Relaxed surfaces of As3Co2WTiNa (P3m1)

Miller indices refer to the conventional cell with roughly a = 3.9 Å, c = 10.3 Å. A slab's termination, or an adsorbate's site, needn't be the most stable one. Unless it was free, the lattice is the bulk crystal's, which may come from another functional.

A (0001) slab (6 As, 4 Co, 2 Na, 2 Ti and 2 W atoms), relaxed in r2SCAN with the first 10 atoms held:
16
Lattice="3.9039 0 0 0 6.7618 0 0 0 25.3547" pbc="T T F"
Co 0 2.254 10.606
Co 1.952 5.635 10.606
W 1.952 1.127 11.276
W 0 4.508 11.276
As 0 2.254 12.971
As 1.952 5.635 12.971
Co 1.952 1.127 13.602
Co 0 4.508 13.602
Ti 0 0 14.78
Ti 1.952 3.381 14.78
Na 1.952 5.634 7.731
As 0 0.007 9.567
As 1.952 3.37 9.551
As 1.952 1.059 16.017
As 0 4.562 16.013
Na 0 2.273 17.542

A (11-20) slab (18 As, 12 Co, 6 Na, 6 Ti and 6 W atoms), relaxed in r2SCAN:
48
Lattice="6.7618 0 0 0 10.5347 0 0 0 24.5798" pbc="T T F"
As 4.73 6.196 7.124
As 6.678 0.409 7.208
As 2.228 3.303 7.266
Na 2.505 8.236 7.312
Ti 0.027 4.828 7.438
Co 2.208 0.961 7.521
W 4.5 1.667 7.528
Co 4.544 3.938 7.547
Na 5.653 8.335 9.118
As 1.107 6.359 9.228
Ti 3.34 5.066 9.273
As 3.332 10.446 9.327
Co 5.569 0.955 9.418
W 1.095 1.636 9.371
As 5.635 3.307 9.444
Co 1.108 3.972 9.398
As 4.482 6.377 11.224
Co 2.239 0.932 11.308
As 2.251 3.329 11.32
Co 4.495 3.978 11.332
Ti 6.757 5.177 11.314
Na 2.193 8.274 11.312
As 6.736 10.446 11.31
W 4.476 1.619 11.351
W 1.095 1.619 13.229
Co 1.114 3.978 13.248
Co 5.62 0.932 13.272
As 5.632 3.329 13.26
Ti 3.376 5.177 13.266
Na 5.574 8.274 13.268
As 3.355 10.446 13.27
As 1.101 6.377 13.356
As 2.255 3.307 15.136
Co 2.188 0.955 15.162
W 4.476 1.636 15.209
Co 4.489 3.972 15.182
Ti 6.721 5.066 15.306
As 6.713 10.446 15.253
As 4.488 6.359 15.352
Na 2.272 8.335 15.462
Co 1.163 3.938 17.033
Co 5.589 0.961 17.059
W 1.119 1.667 17.052
Ti 3.408 4.828 17.141
As 5.609 3.303 17.314
Na 5.886 8.236 17.268
As 3.297 0.409 17.372
As 1.349 6.196 17.456

A (0001) slab (3 As, 2 Co, 1 Na, 1 Ti and 1 W atoms), relaxed in r2SCAN with the first 3 atoms held:
8
Lattice="3.9039 0 0 -1.952 3.3809 0 0 0 23.2108" pbc="T T F"
As 0 2.254 10.827
Co 1.952 1.127 11.458
Ti 0 0 12.636
As 0 0 7.463
Co 0 2.254 8.461
W 1.952 1.127 9.128
As 1.952 1.127 13.888
Na 0 2.254 15.669

A (01-14) slab (15 As, 10 Co, 5 Na, 5 Ti and 5 W atoms), relaxed in r2SCAN with the first 22 atoms held:
40
Lattice="3.9039 0 0 0 17.1425 0 0 0 27.0066" pbc="T T F"
W 1.952 0.11 11.286
As 1.952 2.929 11.334
Ti 1.952 5.819 11.292
As 1.952 14.416 11.259
Co 0 4.206 11.529
Na 1.952 11.32 11.565
As 1.952 8.355 11.704
Co 1.952 1.476 13.199
As 0 17.083 13.337
W 0 2.777 13.364
As 0 5.596 13.411
Ti 0 8.486 13.37
Co 1.952 6.873 13.606
Na 0 13.987 13.643
As 0 11.022 13.782
Co 0 4.143 15.277
As 1.952 2.608 15.415
W 1.952 5.444 15.441
Ti 1.952 11.153 15.447
As 1.952 8.264 15.489
Co 0 9.54 15.684
Na 1.952 16.655 15.721
As 1.952 2.785 7.497
Na 1.952 5.525 7.504
Ti 0 3.051 9.074
As 0 0.207 9.412
Co 1.952 1.502 9.454
As 0 5.628 9.581
Na 0 8.415 9.672
Co 0 15.869 11.274
As 1.952 13.801 16.08
Co 1.952 6.789 17.354
As 0 5.265 17.473
W 0 8.056 17.514
As 0 10.833 17.591
Ti 0 13.443 17.713
Co 1.952 12.097 17.782
Co 0 9.45 19.404
As 1.952 8.036 19.517
W 1.952 10.723 19.581

A (10-13) slab (15 As, 10 Co, 5 Na, 5 Ti and 5 W atoms), relaxed in r2SCAN with the first 21 atoms held:
40
Lattice="3.9039 0 0 1.952 14.6237 0 0 0 29.6521" pbc="T T F"
Ti 1.952 1.35 11.928
As 3.904 3.02 11.972
Co 3.904 9.84 12.281
Na 1.952 5.193 12.5
Co 3.904 13.562 12.735
As 3.904 7.519 13.175
W 1.952 9.541 13.557
As 3.904 11.544 13.921
As 1.952 0.675 14.407
Ti 1.952 13.629 14.364
Co 1.952 7.496 14.717
Na 3.904 2.848 14.935
Co 1.952 11.217 15.171
As 1.952 5.174 15.611
W 3.904 7.196 15.993
As 1.952 9.199 16.357
Ti 3.904 11.284 16.799
As 1.952 12.954 16.843
Co 3.904 5.151 17.152
Na 1.952 0.503 17.371
Co 3.904 8.872 17.606
Co 3.904 14.425 7.516
As 3.904 12.255 8.352
W 1.952 14.231 8.76
As 1.952 1.524 9.048
Co 1.952 12.15 9.856
Co 3.904 1.294 10.345
As 1.952 9.863 10.765
W 3.904 11.874 11.118
As 1.952 13.881 11.5
As 3.904 3.003 18.388
W 1.952 4.704 18.418
As 3.904 6.812 18.708
Ti 1.952 8.801 19.278
As 3.904 10.507 19.369
Na 1.952 12.522 19.649
Co 1.952 6.409 19.937
Ti 3.904 6.207 21.254
As 1.952 7.734 21.92
Na 3.904 9.757 22.135
